Relaxed crystal structures

ScZn2Ga (Pnma), relaxed in r2SCAN:
{"group": "Pnma", "cell": {"a": 6.568, "b": 4.137, "c": 9.64}, "sites": [["Sc", "4c", 0.2132, 0.25, 0.1752], ["Zn", "4c", 0.2994, 0.25, 0.465], ["Zn", "4c", 0.4581, 0.25, 0.9114], ["Ga", "4c", 0.0751, 0.25, 0.8396]]}

ScZn2Ga (P4/mmm), relaxed in r2SCAN:
{"group": "P4/mmm", "cell": {"a": 4.001, "c": 4.106}, "sites": [["Sc", "1a", 0, 0, 0], ["Ga", "1c", 0.5, 0.5, 0], ["Zn", "2e", 0, 0.5, 0.5]]}

ScZn2Ga (Cmcm), relaxed in r2SCAN:
{"group": "Cmcm", "cell": {"a": 5.52, "b": 11.671, "c": 4.118}, "sites": [["Sc", "4c", 0, 0.3031, 0.25], ["Ga", "4c", 0, 0.8669, 0.25], ["Zn", "8g", 0.2639, 0.0675, 0.25]]}

ScZn2Ga (Cm), relaxed in r2SCAN:
{"group": "Cm", "cell": {"a": 7.516, "b": 13.079, "c": 6.836, "beta": 90.05}, "sites": [["Sc", "4b", 0, 0.3324, 0], ["Sc", "2a", 0.0006, 0, 0.506], ["Sc", "4b", -0.0003, 0.3341, 0.5027], ["Zn", "2a", 0.1946, 0, -0.0053], ["Zn", "4b", 0.9092, 0.0934, 0.0007], ["Ga", "2a", 0.3493, 0, 0.309], ["Zn", "2a", 0.3501, 0, 0.6898], ["Ga", "4b", 0.8254, 0.175, 0.3062], ["Ga", "4b", 0.8247, 0.1756, 0.6978], ["Zn", "2a", 0.6739, 0, 0.2194], ["Zn", "2a", 0.6706, 0, 0.7829], ["Zn", "4b", 0.6641, 0.3371, 0.2208], ["Zn", "4b", 0.6648, 0.3377, 0.778]]}

ScZn2Ga (Cmcm), relaxed in r2SCAN:
{"group": "Cmcm", "cell": {"a": 4.169, "b": 9.803, "c": 6.445}, "sites": [["Sc", "4c", 0, 0.0878, 0.25], ["Zn", "8f", 0, 0.3793, 0.054], ["Ga", "4c", 0, 0.796, 0.25]]}

ScZn2Ga (Cmc21), no spin, relaxed in r2SCAN:
{"group": "Cmc2_1", "cell": {"a": 4.182, "b": 9.815, "c": 6.399}, "sites": [["Sc", "4a", 0, 0.0888, 0], ["Zn", "4a", 0, 0.2035, 0.4968], ["Zn", "4a", 0, 0.376, 0.7998], ["Ga", "4a", 0, 0.3798, 0.1951]]}

ScZn2Ga (P3), relaxed in r2SCAN:
{"group": "P3", "cell": {"a": 4.313, "c": 83.851}, "sites": [["Sc", "1a", 0, 0, 0.0197], ["Sc", "1a", 0, 0, 0.0596], ["Sc", "1a", 0, 0, 0.0989], ["Sc", "1a", 0, 0, 0.1382], ["Sc", "1a", 0, 0, 0.1776], ["Sc", "1a", 0, 0, 0.217], ["Sc", "1a", 0, 0, 0.2564], ["Sc", "1a", 0, 0, 0.2958], ["Sc", "1a", 0, 0, 0.3352], ["Sc", "1a", 0, 0, 0.3746], ["Sc", "1a", 0, 0, 0.414], ["Sc", "1a", 0, 0, 0.4534], ["Sc", "1a", 0, 0, 0.4928], ["Sc", "1a", 0, 0, 0.5322], ["Sc", "1a", 0, 0, 0.5716], ["Sc", "1a", 0, 0, 0.611], ["Sc", "1a", 0, 0, 0.6504], ["Sc", "1a", 0, 0, 0.6897], ["Sc", "1a", 0, 0, 0.729], ["Sc", "1a", 0, 0, 0.7687], ["Ga", "1b", "1/3", "2/3", 0.0037], ["Zn", "1c", "2/3", "1/3", 0.0014], ["Ga", "1c", "2/3", "1/3", 0.0426], ["Zn", "1b", "1/3", "2/3", 0.0378], ["Ga", "1b", "1/3", "2/3", 0.0818], ["Zn", "1c", "2/3", "1/3", 0.0758], ["Ga", "1c", "2/3", "1/3", 0.1213], ["Zn", "1b", "1/3", "2/3", 0.115], ["Ga", "1b", "1/3", "2/3", 0.1608], ["Zn", "1c", "2/3", "1/3", 0.1543], ["Ga", "1c", "2/3", "1/3", 0.2002], ["Zn", "1b", "1/3", "2/3", 0.1937], ["Ga", "1b", "1/3", "2/3", 0.2396], ["Zn", "1c", "2/3", "1/3", 0.2331], ["Ga", "1c", "2/3", "1/3", 0.279], ["Zn", "1b", "1/3", "2/3", 0.2725], ["Ga", "1b", "1/3", "2/3", 0.3184], ["Zn", "1c", "2/3", "1/3", 0.3119], ["Ga", "1c", "2/3", "1/3", 0.3578], ["Zn", "1b", "1/3", "2/3", 0.3513], ["Ga", "1b", "1/3", "2/3", 0.3972], ["Zn", "1c", "2/3", "1/3", 0.3907], ["Ga", "1c", "2/3", "1/3", 0.4366], ["Zn", "1b", "1/3", "2/3", 0.4301], ["Ga", "1b", "1/3", "2/3", 0.476], ["Zn", "1c", "2/3", "1/3", 0.4695], ["Ga", "1c", "2/3", "1/3", 0.5154], ["Zn", "1b", "1/3", "2/3", 0.5089], ["Ga", "1b", "1/3", "2/3", 0.5548], ["Zn", "1c", "2/3", "1/3", 0.5483], ["Ga", "1c", "2/3", "1/3", 0.5942], ["Zn", "1b", "1/3", "2/3", 0.5877], ["Ga", "1b", "1/3", "2/3", 0.6336], ["Zn", "1c", "2/3", "1/3", 0.6271], ["Ga", "1c", "2/3", "1/3", 0.673], ["Zn", "1b", "1/3", "2/3", 0.6666], ["Ga", "1b", "1/3", "2/3", 0.7122], ["Zn", "1c", "2/3", "1/3", 0.7061], ["Ga", "1c", "2/3", "1/3", 0.7507], ["Zn", "1b", "1/3", "2/3", 0.7455], ["Zn", "1b", "1/3", "2/3", 0.786], ["Zn", "1c", "2/3", "1/3", 0.7844], ["Zn", "3d", 0.3315, 0.0024, 0.8129], ["Zn", "3d", 0.6669, 0.0008, 0.8447], ["Zn", "3d", 0.3337, 0.0002, 0.8771], ["Zn", "3d", 0.6662, -0.0001, 0.909], ["Zn", "3d", 0.3334, -0.0005, 0.9409], ["Zn", "3d", 0.6675, -0.0019, 0.9731]]}

ScZn2Ga (Cmc21), relaxed in r2SCAN:
{"group": "Cmc2_1", "cell": {"a": 4.133, "b": 18.579, "c": 7.042}, "sites": [["Sc", "4a", 0, 0.14, 0], ["Sc", "4a", 0, 0.1436, 0.499], ["Zn", "4a", 0, 0.0024, 0.7489], ["Zn", "4a", 0, 0.2781, 0.6916], ["Zn", "4a", 0, 0.4084, 0.2387], ["Zn", "4a", 0, 0.4961, 0.4994], ["Ga", "4a", 0, 0.2793, 0.2999], ["Ga", "4a", 0, 0.4074, 0.7599]]}

ScZn2Ga (Cm), relaxed in r2SCAN:
{"group": "Cm", "cell": {"a": 15.003, "b": 4.188, "c": 10.602, "beta": 91.23}, "sites": [["Zn", "2a", 0, 0, 0], ["Sc", "2a", 0.0058, 0, 0.4991], ["Sc", "2a", 0.3758, 0, 0.1596], ["Sc", "2a", 0.6304, 0, 0.8355], ["Sc", "2a", 0.1942, 0, 0.3482], ["Sc", "2a", 0.8206, 0, 0.6563], ["Zn", "2a", 0.1805, 0, 0.0453], ["Zn", "2a", 0.8252, 0, 0.9515], ["Ga", "2a", 0.9995, 0, 0.2375], ["Zn", "2a", 0.0037, 0, 0.7671], ["Zn", "2a", 0.5712, 0, 0.097], ["Zn", "2a", 0.4324, 0, 0.8881], ["Ga", "2a", 0.7371, 0, 0.1658], ["Ga", "2a", 0.2637, 0, 0.8387], ["Zn", "2a", 0.843, 0, 0.3518], ["Zn", "2a", 0.194, 0, 0.6243], ["Zn", "2a", 0.5646, 0, 0.3313], ["Zn", "2a", 0.4693, 0, 0.6573], ["Ga", "2a", 0.6298, 0, 0.5482], ["Ga", "2a", 0.3577, 0, 0.4794]]}

ScZn2Ga (Cm), relaxed in r2SCAN:
{"group": "Cm", "cell": {"a": 14.739, "b": 4.27, "c": 7.423, "beta": 60.47}, "sites": [["Zn", "2a", 0, 0, 0], ["Sc", "2a", 0.488, 0, 0.5505], ["Sc", "2a", 0.7401, 0, 0.2926], ["Sc", "2a", 0.2358, 0, 0.8107], ["Zn", "2a", 0.6262, 0, 0.0762], ["Zn", "2a", 0.3801, 0, 1.0034], ["Ga", "2a", 0.3401, 0, 0.3723], ["Zn", "2a", 0.6086, 0, 0.7619], ["Ga", "2a", 0.092, 0, 0.2723], ["Ga", "2a", 0.853, 0, 0.8497], ["Zn", "2a", 0.8835, 0, 0.4795], ["Zn", "2a", 0.126, 0, 0.5751]]}

ScZn2Ga (Pnma), relaxed in r2SCAN:
{"group": "Pnma", "cell": {"a": 9.757, "b": 4.317, "c": 6.203}, "sites": [["Sc", "4c", 0.3538, 0.25, 0.0068], ["Zn", "4c", 0.8278, 0.25, 0.9893], ["Ga", "4c", 0.0902, 0.25, 0.2258], ["Zn", "4c", 0.0884, 0.25, 0.7891]]}

ScZn2Ga (P3), no spin, relaxed in r2SCAN:
{"group": "P3", "cell": {"a": 4.317, "c": 46.103}, "sites": [["Sc", "1a", 0, 0, 0.0352], ["Sc", "1a", 0, 0, 0.1078], ["Sc", "1a", 0, 0, 0.1792], ["Sc", "1a", 0, 0, 0.2507], ["Sc", "1a", 0, 0, 0.3223], ["Sc", "1a", 0, 0, 0.3939], ["Sc", "1a", 0, 0, 0.4655], ["Sc", "1a", 0, 0, 0.5371], ["Sc", "1a", 0, 0, 0.6086], ["Sc", "1a", 0, 0, 0.6799], ["Sc", "1a", 0, 0, 0.7521], ["Ga", "1b", "1/3", "2/3", 0.0062], ["Zn", "1c", "2/3", "1/3", 0.0022], ["Ga", "1c", "2/3", "1/3", 0.0768], ["Zn", "1b", "1/3", "2/3", 0.0681], ["Ga", "1b", "1/3", "2/3", 0.1483], ["Zn", "1c", "2/3", "1/3", 0.1373], ["Ga", "1c", "2/3", "1/3", 0.22], ["Zn", "1b", "1/3", "2/3", 0.2085], ["Ga", "1b", "1/3", "2/3", 0.2917], ["Zn", "1c", "2/3", "1/3", 0.28], ["Ga", "1c", "2/3", "1/3", 0.3633], ["Zn", "1b", "1/3", "2/3", 0.3516], ["Ga", "1b", "1/3", "2/3", 0.435], ["Zn", "1c", "2/3", "1/3", 0.4232], ["Ga", "1c", "2/3", "1/3", 0.5066], ["Zn", "1b", "1/3", "2/3", 0.4948], ["Ga", "1b", "1/3", "2/3", 0.5782], ["Zn", "1c", "2/3", "1/3", 0.5665], ["Ga", "1c", "2/3", "1/3", 0.6495], ["Zn", "1b", "1/3", "2/3", 0.6384], ["Ga", "1b", "1/3", "2/3", 0.7192], ["Zn", "1c", "2/3", "1/3", 0.7102], ["Zn", "1c", "2/3", "1/3", 0.7833], ["Zn", "1b", "1/3", "2/3", 0.7809], ["Zn", "3d", 0.3292, -0.0023, 0.8325], ["Zn", "3d", 0.6661, -0.0013, 0.8907], ["Zn", "3d", 0.3301, -0.0024, 0.9506]]}

ScZn2Ga (P3m1), relaxed in r2SCAN:
{"group": "P3m1", "cell": {"a": 4.248, "c": 77.652}, "sites": [["Sc", "1a", 0, 0, 0.0217], ["Sc", "1a", 0, 0, 0.064], ["Sc", "1a", 0, 0, 0.1065], ["Sc", "1a", 0, 0, 0.1491], ["Sc", "1a", 0, 0, 0.1919], ["Sc", "1a", 0, 0, 0.2347], ["Sc", "1a", 0, 0, 0.2776], ["Sc", "1a", 0, 0, 0.3205], ["Sc", "1a", 0, 0, 0.3633], ["Sc", "1a", 0, 0, 0.4062], ["Sc", "1a", 0, 0, 0.4491], ["Sc", "1a", 0, 0, 0.4919], ["Sc", "1a", 0, 0, 0.5348], ["Sc", "1a", 0, 0, 0.5776], ["Sc", "1a", 0, 0, 0.6205], ["Sc", "1a", 0, 0, 0.6634], ["Sc", "1a", 0, 0, 0.7062], ["Sc", "1a", 0, 0, 0.7491], ["Ga", "1b", "1/3", "2/3", 0.0002], ["Zn", "1c", "2/3", "1/3", 1.0038], ["Ga", "1c", "2/3", "1/3", 0.0446], ["Zn", "1b", "1/3", "2/3", 0.0415], ["Ga", "1b", "1/3", "2/3", 0.0876], ["Zn", "1c", "2/3", "1/3", 0.0818], ["Ga", "1c", "2/3", "1/3", 0.1307], ["Zn", "1b", "1/3", "2/3", 0.124], ["Ga", "1b", "1/3", "2/3", 0.1736], ["Zn", "1c", "2/3", "1/3", 0.1666], ["Ga", "1c", "2/3", "1/3", 0.2165], ["Zn", "1b", "1/3", "2/3", 0.2095], ["Ga", "1b", "1/3", "2/3", 0.2593], ["Zn", "1c", "2/3", "1/3", 0.2523], ["Ga", "1c", "2/3", "1/3", 0.3022], ["Zn", "1b", "1/3", "2/3", 0.2952], ["Ga", "1b", "1/3", "2/3", 0.3451], ["Zn", "1c", "2/3", "1/3", 0.338], ["Ga", "1c", "2/3", "1/3", 0.3879], ["Zn", "1b", "1/3", "2/3", 0.3809], ["Ga", "1b", "1/3", "2/3", 0.4308], ["Zn", "1c", "2/3", "1/3", 0.4238], ["Ga", "1c", "2/3", "1/3", 0.4737], ["Zn", "1b", "1/3", "2/3", 0.4666], ["Ga", "1b", "1/3", "2/3", 0.5165], ["Zn", "1c", "2/3", "1/3", 0.5095], ["Ga", "1c", "2/3", "1/3", 0.5594], ["Zn", "1b", "1/3", "2/3", 0.5524], ["Ga", "1b", "1/3", "2/3", 0.6023], ["Zn", "1c", "2/3", "1/3", 0.5952], ["Ga", "1c", "2/3", "1/3", 0.6451], ["Zn", "1b", "1/3", "2/3", 0.6381], ["Ga", "1b", "1/3", "2/3", 0.6878], ["Zn", "1c", "2/3", "1/3", 0.6811], ["Ga", "1c", "2/3", "1/3", 0.7301], ["Zn", "1b", "1/3", "2/3", 0.7238], ["Zn", "1b", "1/3", "2/3", 0.7727], ["Zn", "1c", "2/3", "1/3", 0.7665], ["Zn", "1a", 0, 0, 0.7871], ["Zn", "1a", 0, 0, 0.8238], ["Zn", "1a", 0, 0, 0.8584], ["Zn", "1a", 0, 0, 0.8912], ["Zn", "1a", 0, 0, 0.9521], ["Zn", "1a", 0, 0, 0.9843], ["Zn", "1b", "1/3", "2/3", 0.8081], ["Zn", "1c", "2/3", "1/3", 0.8023], ["Zn", "1b", "1/3", "2/3", 0.8404], ["Zn", "1c", "2/3", "1/3", 0.8473], ["Zn", "1b", "1/3", "2/3", 0.9001], ["Zn", "1c", "2/3", "1/3", 0.88], ["Zn", "1b", "1/3", "2/3", 0.9327], ["Zn", "1c", "2/3", "1/3", 0.9131], ["Zn", "1b", "1/3", "2/3", 0.9661], ["Zn", "1c", "2/3", "1/3", 0.9457]]}

ScZn2Ga (Cm), relaxed in r2SCAN:
{"group": "Cm", "cell": {"a": 7.403, "b": 4.264, "c": 76.602, "beta": 91.67}, "sites": [["Sc", "2a", 0, 0, 0], ["Sc", "2a", 0.0124, 0, 0.0432], ["Sc", "2a", 0.0251, 0, 0.0863], ["Sc", "2a", 0.8034, 0, 0.3509], ["Sc", "2a", 0.8165, 0, 0.3938], ["Sc", "2a", 0.8295, 0, 0.4367], ["Sc", "2a", 0.8429, 0, 0.4798], ["Sc", "2a", 0.8556, 0, 0.5231], ["Sc", "2a", 0.8691, 0, 0.5664], ["Sc", "2a", 0.8818, 0, 0.6098], ["Sc", "2a", 0.8953, 0, 0.6532], ["Sc", "2a", 0.908, 0, 0.6965], ["Sc", "2a", 0.9215, 0, 0.7399], ["Sc", "2a", 0.9342, 0, 0.7832], ["Sc", "2a", 0.9477, 0, 0.8266], ["Sc", "2a", 0.9604, 0, 0.87], ["Sc", "2a", 0.9739, 0, 0.9133], ["Sc", "2a", 0.9866, 0, 0.9567], ["Zn", "2a", 0.0009, 0, 0.1847], ["Zn", "2a", 0.0375, 0, 0.1223], ["Zn", "2a", 0.0876, 0, 0.2758], ["Zn", "2a", 0.131, 0, 0.3325], ["Zn", "2a", 0.1499, 0, 0.2232], ["Zn", "2a", 0.1554, 0, 0.4117], ["Zn", "2a", 0.1814, 0, 0.4975], ["Zn", "2a", 0.1845, 0, 0.1563], ["Zn", "2a", 0.2076, 0, 0.5842], ["Zn", "2a", 0.2338, 0, 0.6709], ["Zn", "2a", 0.26, 0, 0.7576], ["Zn", "2a", 0.2862, 0, 0.8444], ["Zn", "2a", 0.3124, 0, 0.9311], ["Zn", "2a", 0.3386, 0, 0.0179], ["Zn", "2a", 0.3459, 0, 0.1938], ["Zn", "2a", 0.3601, 0, 0.1047], ["Zn", "2a", 0.4212, 0, 0.2628], ["Zn", "2a", 0.4304, 0, 0.2959], ["Zn", "2a", 0.4764, 0, 0.3713], ["Zn", "2a", 0.49, 0, 0.2306], ["Zn", "2a", 0.5017, 0, 0.4544], ["Zn", "2a", 0.5031, 0, 0.142], ["Zn", "2a", 0.5278, 0, 0.5409], ["Zn", "2a", 0.554, 0, 0.6276], ["Zn", "2a", 0.5802, 0, 0.7143], ["Zn", "2a", 0.6064, 0, 0.801], ["Zn", "2a", 0.6326, 0, 0.8877], ["Zn", "2a", 0.6588, 0, 0.9745], ["Zn", "2a", 0.6608, 0, 0.1787], ["Zn", "2a", 0.6851, 0, 0.0612], ["Zn", "2a", 0.6967, 0, 0.1109], ["Zn", "2a", 0.754, 0, 0.2799], ["Zn", "2a", 0.7901, 0, 0.3129], ["Zn", "2a", 0.8094, 0, 0.2129], ["Zn", "2a", 0.8333, 0, 0.2459], ["Zn", "2a", 0.8412, 0, 0.1496], ["Ga", "2a", 0.144, 0, 0.3743], ["Ga", "2a", 0.1705, 0, 0.4612], ["Ga", "2a", 0.1967, 0, 0.548], ["Ga", "2a", 0.2229, 0, 0.6347], ["Ga", "2a", 0.2491, 0, 0.7214], ["Ga", "2a", 0.2753, 0, 0.8081], ["Ga", "2a", 0.3015, 0, 0.8949], ["Ga", "2a", 0.3277, 0, 0.9816], ["Ga", "2a", 0.3537, 0, 0.0679], ["Ga", "2a", 0.4633, 0, 0.3297], ["Ga", "2a", 0.4904, 0, 0.4176], ["Ga", "2a", 0.5168, 0, 0.5046], ["Ga", "2a", 0.543, 0, 0.5913], ["Ga", "2a", 0.5692, 0, 0.678], ["Ga", "2a", 0.5954, 0, 0.7648], ["Ga", "2a", 0.6216, 0, 0.8515], ["Ga", "2a", 0.6478, 0, 0.9382], ["Ga", "2a", 0.6739, 0, 0.0248]]}

ScZn2Ga (Cm), relaxed in r2SCAN:
{"group": "Cm", "cell": {"a": 7.419, "b": 4.26, "c": 80.746, "beta": 89.01}, "sites": [["Sc", "2a", 0, 0, 0], ["Sc", "2a", 0.1398, 0, 0.2605], ["Sc", "2a", 0.1313, 0, 0.3016], ["Sc", "2a", 0.1244, 0, 0.3426], ["Sc", "2a", 0.1157, 0, 0.3836], ["Sc", "2a", 0.109, 0, 0.4247], ["Sc", "2a", 0.1003, 0, 0.4658], ["Sc", "2a", 0.0935, 0, 0.5069], ["Sc", "2a", 0.0848, 0, 0.548], ["Sc", "2a", 0.078, 0, 0.5892], ["Sc", "2a", 0.0693, 0, 0.6303], ["Sc", "2a", 0.0625, 0, 0.6714], ["Sc", "2a", 0.0538, 0, 0.7125], ["Sc", "2a", 0.047, 0, 0.7536], ["Sc", "2a", 0.0383, 0, 0.7948], ["Sc", "2a", 0.0315, 0, 0.8359], ["Sc", "2a", 0.0228, 0, 0.877], ["Sc", "2a", 0.0161, 0, 0.9181], ["Sc", "2a", 0.0072, 0, 0.9591], ["Ga", "2a", 0.8018, 0, 0.2838], ["Zn", "2a", 0.4696, 0, 0.2786], ["Ga", "2a", 0.4611, 0, 0.3248], ["Zn", "2a", 0.7953, 0, 0.3185], ["Ga", "2a", 0.786, 0, 0.366], ["Zn", "2a", 0.4542, 0, 0.3594], ["Ga", "2a", 0.4453, 0, 0.4072], ["Zn", "2a", 0.7796, 0, 0.4004], ["Ga", "2a", 0.7705, 0, 0.4483], ["Zn", "2a", 0.4387, 0, 0.4415], ["Ga", "2a", 0.4298, 0, 0.4894], ["Zn", "2a", 0.7642, 0, 0.4826], ["Ga", "2a", 0.7551, 0, 0.5305], ["Zn", "2a", 0.4232, 0, 0.5238], ["Ga", "2a", 0.4143, 0, 0.5716], ["Zn", "2a", 0.7487, 0, 0.5649], ["Ga", "2a", 0.7396, 0, 0.6128], ["Zn", "2a", 0.4078, 0, 0.606], ["Ga", "2a", 0.3988, 0, 0.6539], ["Zn", "2a", 0.7332, 0, 0.6471], ["Ga", "2a", 0.7241, 0, 0.695], ["Zn", "2a", 0.3923, 0, 0.6882], ["Ga", "2a", 0.3833, 0, 0.7361], ["Zn", "2a", 0.7177, 0, 0.7294], ["Ga", "2a", 0.7086, 0, 0.7772], ["Zn", "2a", 0.3768, 0, 0.7705], ["Ga", "2a", 0.3678, 0, 0.8184], ["Zn", "2a", 0.7022, 0, 0.8116], ["Ga", "2a", 0.6931, 0, 0.8595], ["Zn", "2a", 0.3613, 0, 0.8527], ["Ga", "2a", 0.3524, 0, 0.9006], ["Zn", "2a", 0.6867, 0, 0.8938], ["Ga", "2a", 0.6776, 0, 0.9416], ["Zn", "2a", 0.3458, 0, 0.935], ["Ga", "2a", 0.3371, 0, 0.9825], ["Zn", "2a", 0.6716, 0, 0.9762], ["Zn", "2a", 0.3263, 0, 0.0176], ["Zn", "2a", 0.6596, 0, 0.0232], ["Zn", "2a", 0.9954, 0, 0.0343], ["Zn", "2a", 0.4524, 0, 0.0531], ["Zn", "2a", 0.7862, 0, 0.06], ["Zn", "2a", 0.1257, 0, 0.0671], ["Zn", "2a", 0.5943, 0, 0.0877], ["Zn", "2a", 0.9317, 0, 0.0945], ["Zn", "2a", 0.2699, 0, 0.102], ["Zn", "2a", 0.7333, 0, 0.1219], ["Zn", "2a", 0.0724, 0, 0.1296], ["Zn", "2a", 0.4081, 0, 0.1363], ["Zn", "2a", 0.8801, 0, 0.1569], ["Zn", "2a", 0.2183, 0, 0.1644], ["Zn", "2a", 0.5577, 0, 0.171], ["Zn", "2a", 0.021, 0, 0.1922], ["Zn", "2a", 0.3548, 0, 0.1976], ["Zn", "2a", 0.6934, 0, 0.2055], ["Zn", "2a", 0.1495, 0, 0.2247], ["Ga", "2a", 0.4777, 0, 0.2434], ["Zn", "2a", 0.8108, 0, 0.2382]]}
